Relaxed structures: Pnma YF3(010) on F-43m SiC(110)

1 cell of YF3(010) on 2 of SiC(110), with [001] along [001]; the film is strained by +0.2% and −3.4% in the plane and +1.5% along its normal. The learned potential PET-MAD placed the film on the substrate, for up to three pairs of terminations. DFT then relaxed up to 6 Å on each side of the interface, with the rest of the substrate held and the rest of the film rigid, and the same atoms of each slab alone.

The strained slab of Pnma YF3(010) alone (36 F and 12 Y atoms), relaxed in r2SCAN+rVV10:
48
Lattice="0 4.3503 0 -6.1523 0 0 0 0 33.6" pbc="T T F"
F -0.235 0.549 6.836
F -3.312 1.53 6.836
Y -4.62 0.274 8.116
Y -1.544 1.804 8.115
F -5.531 2.576 8.064
F -2.455 3.852 8.063
F -0.277 0.521 9.448
F -3.353 1.558 9.448
F -1.302 2.674 10.282
F -4.378 3.752 10.28
F -2.203 0.334 11.605
F -5.279 1.744 11.603
Y -3.123 2.387 11.598
Y -0.048 4.041 11.598
F -1.288 2.655 12.896
F -4.367 3.774 12.892
F -0.278 0.474 13.77
F -3.357 1.596 13.768
Y -4.592 0.195 15.066
Y -1.52 1.869 15.066
F -5.515 2.499 15.064
F -2.438 3.924 15.064
F -0.278 0.477 16.363
F -3.357 1.596 16.363
F -1.286 2.654 17.237
F -4.367 3.776 17.238
F -2.208 0.326 18.536
F -5.281 1.752 18.535
Y -3.126 2.383 18.534
Y -0.053 4.058 18.535
F -1.288 2.655 19.834
F -4.367 3.774 19.83
F -0.278 0.474 20.709
F -3.357 1.596 20.706
Y -4.597 0.202 22.012
Y -1.52 1.87 22.012
F -5.514 2.5 21.998
F -2.439 3.922 22.003
F -0.268 0.494 23.323
F -3.343 1.577 23.322
F -1.293 2.693 24.165
F -4.368 3.734 24.165
F -2.194 0.396 25.548
Y -3.107 2.443 25.499
Y -0.03 3.984 25.5
F -5.269 1.679 25.554
F -1.339 2.713 26.786
F -4.419 3.706 26.789
